Relaxed structures: I4/m Ti5Se4(100) on P42/mnm SnO2(110)

2 cells of Ti5Se4(100) on 3 of SnO2(110), with [001] along [1-10]; the film is strained by −0.4% and −3.6% in the plane and +1.5% along its normal. The learned potential PET-MAD placed the film on the substrate, for up to three pairs of terminations. DFT then relaxed up to 6 Å on each side of the interface, with the rest of the substrate held and the rest of the film rigid, and the same atoms of each slab alone.

The interface (72 O, 24 Se, 36 Sn and 30 Ti atoms), relaxed in r2SCAN+rVV10:
162
Lattice="0 6.7203 0 -9.6145 0 0 0 0 50.4" pbc="T T F"
O -6.411 0 7.307
O -3.206 0 7.307
O -0.001 0 7.307
O -8.012 2.111 8.481
O -4.807 2.111 8.481
O -1.602 2.111 8.481
O -8.013 4.6 8.478
O -4.808 4.6 8.478
O -1.603 4.6 8.478
Sn -8.012 6.716 8.473
Sn -4.808 6.716 8.473
Sn -1.603 6.716 8.473
Sn -6.411 3.356 8.743
Sn -3.206 3.356 8.743
Sn -0.001 3.356 8.743
O -9.613 6.716 9.921
O -6.408 6.716 9.921
O -3.203 6.716 9.921
O -6.41 3.359 10.736
O -3.205 3.359 10.736
O -0.001 3.359 10.736
O -8.012 1.313 12.014
O -4.807 1.313 12.014
O -1.602 1.313 12.014
O -8.012 5.403 12.015
O -4.807 5.403 12.015
O -1.603 5.403 12.015
Sn -6.41 6.718 11.967
Sn -3.205 6.718 11.967
Sn 0 6.718 11.967
Sn -8.012 3.358 12.056
Sn -4.808 3.358 12.056
Sn -1.603 3.358 12.056
O -6.41 3.36 13.313
O -3.205 3.36 13.313
O 0 3.36 13.313
O -6.41 0 14.061
O -3.205 0 14.061
O 0 0 14.061
Sn -8.012 0 15.367
Sn -4.807 0 15.367
Sn -1.602 0 15.367
O -8.012 2.054 15.367
O -4.807 2.054 15.367
O -1.602 2.054 15.367
Sn -6.41 3.36 15.367
Sn -3.205 3.36 15.367
Sn 0 3.36 15.367
O -8.012 4.666 15.367
O -4.807 4.666 15.367
O -1.602 4.666 15.367
O -6.41 0 16.673
O -3.205 0 16.673
O 0 0 16.673
O -6.41 3.36 17.421
O -3.205 3.36 17.421
O 0 3.36 17.421
Sn -6.41 0 18.727
Sn -3.205 0 18.727
Sn 0 0 18.727
O -8.012 1.306 18.727
O -4.807 1.306 18.727
O -1.602 1.306 18.727
Sn -8.012 3.36 18.727
Sn -4.807 3.36 18.727
Sn -1.602 3.36 18.727
O -8.012 5.414 18.727
O -4.807 5.414 18.727
O -1.602 5.414 18.727
O -6.41 3.36 20.033
O -3.205 3.36 20.033
O 0 3.36 20.033
O -6.41 0 20.781
O -3.205 0 20.781
O 0 0 20.781
Sn -4.806 0.001 21.993
Sn -0.016 3.361 22.045
Sn -8.037 0.001 22.127
Sn -1.576 0.001 22.117
O -4.813 2.053 22.076
O -1.612 2.051 22.078
Sn -6.38 3.361 22.111
Sn -3.216 3.361 22.097
O -4.813 4.67 22.076
O -1.613 4.671 22.078
O -7.995 2.07 22.176
O -7.995 4.652 22.175
O -6.351 0.001 23.343
O -3.254 0.001 23.337
O 0 0.002 23.478
O -3.279 3.362 24.145
O -0.093 3.361 24.076
O -6.253 3.362 24.317
Sn -8.069 3.363 25.202
Sn -6.381 0.002 25.322
Sn -3.206 0.003 25.314
O -1.677 1.302 25.438
O -7.907 1.351 25.37
Sn -1.663 3.363 25.419
O -7.907 5.374 25.371
O -1.677 5.423 25.438
Sn -0.021 0.002 25.743
O -4.794 1.272 25.687
O -4.794 5.454 25.685
Sn -4.667 3.363 25.751
O -9.594 3.364 26.672
O -3.005 3.363 26.846
O -5.526 3.365 27.63
Se -7.768 1.595 28.227
Se -7.767 5.14 28.227
Ti -9.506 3.368 28.59
Ti -9.613 0.007 28.793
Ti -6.298 3.367 29.212
Ti -6.513 0.008 29.656
Se -1.317 1.724 30.071
Se -1.318 5.012 30.071
Ti -8.318 1.675 30.762
Ti -8.318 5.061 30.762
Se -5.617 1.737 31.238
Se -5.617 4.999 31.237
Ti -0.582 3.368 31.937
Ti -0.622 0.008 31.962
Ti -7.001 0.008 32.619
Ti -7.047 3.368 32.613
Se -2.959 0.009 32.969
Se -2.948 3.369 32.971
Se -8.862 1.676 33.368
Se -8.862 5.06 33.368
Ti -4.767 1.692 33.719
Ti -4.767 5.042 33.719
Ti -1.614 1.69 34.364
Ti -1.614 5.05 34.364
Se -6.158 0.005 35.064
Se -6.158 3.365 35.064
Ti -3.507 0.007 35.618
Ti -3.507 3.367 35.618
Se -0.854 0.012 36.172
Se -0.854 3.372 36.172
Ti -5.404 1.69 36.873
Ti -5.404 5.05 36.873
Ti -2.252 1.69 37.526
Ti -2.252 5.05 37.526
Se -7.769 1.686 37.849
Se -7.769 5.046 37.849
Se -4.061 0.01 38.256
Se -4.061 3.37 38.256
Ti -9.599 0.006 38.595
Ti -9.599 3.367 38.595
Ti -6.405 0.005 39.247
Ti -6.405 3.365 39.247
Se -1.406 1.686 39.968
Se -1.406 5.046 39.968
Ti -8.32 1.686 40.472
Ti -8.32 5.046 40.472
Se -5.658 1.684 41.085
Se -5.658 5.045 41.085
Ti -0.441 0.006 41.625
Ti -0.441 3.366 41.625
Ti -7.195 0.006 42.233
Ti -7.195 3.366 42.233
Se -8.872 1.685 43.162
Se -8.872 5.045 43.162

The strained slab of I4/m Ti5Se4(100) alone (24 Se and 30 Ti atoms), relaxed in r2SCAN+rVV10:
54
Lattice="0 6.7203 0 -9.6145 0 0 0 0 28.8" pbc="T T F"
Se -7.71 1.691 6.862
Se -7.712 5.051 6.862
Ti -9.425 0.012 7.721
Ti -9.425 3.37 7.721
Ti -6.502 0.01 8.386
Ti -6.502 3.371 8.386
Se -1.325 1.691 8.9
Se -1.324 5.051 8.899
Ti -8.274 1.691 9.502
Ti -8.274 5.051 9.503
Se -5.559 1.691 10.049
Se -5.559 5.051 10.05
Ti -0.61 0.011 10.742
Ti -0.61 3.371 10.742
Ti -7.009 0.011 11.383
Ti -7.009 3.37 11.383
Se -2.942 0.011 11.763
Se -2.942 3.371 11.763
Se -8.849 1.691 12.124
Se -8.849 5.051 12.124
Ti -4.755 1.689 12.503
Ti -4.755 5.05 12.504
Ti -1.595 1.692 13.144
Ti -1.595 5.052 13.144
Se -6.14 0.008 13.845
Se -6.14 3.368 13.845
Ti -3.488 0.009 14.399
Ti -3.488 3.369 14.399
Se -0.836 0.014 14.953
Se -0.836 3.374 14.953
Ti -5.385 1.692 15.654
Ti -5.385 5.052 15.654
Ti -2.233 1.692 16.307
Ti -2.233 5.052 16.307
Se -7.751 1.689 16.629
Se -7.751 5.049 16.629
Se -4.042 0.012 17.037
Se -4.042 3.372 17.037
Ti -9.581 0.009 17.376
Ti -9.581 3.369 17.376
Ti -6.386 0.008 18.028
Ti -6.386 3.368 18.028
Se -1.388 1.688 18.749
Se -1.388 5.048 18.749
Ti -8.301 1.688 19.253
Ti -8.301 5.048 19.253
Se -5.64 1.687 19.865
Se -5.64 5.047 19.865
Ti -0.422 0.008 20.406
Ti -0.422 3.368 20.406
Ti -7.176 0.008 21.014
Ti -7.176 3.368 21.014
Se -8.854 1.687 21.943
Se -8.854 5.048 21.943
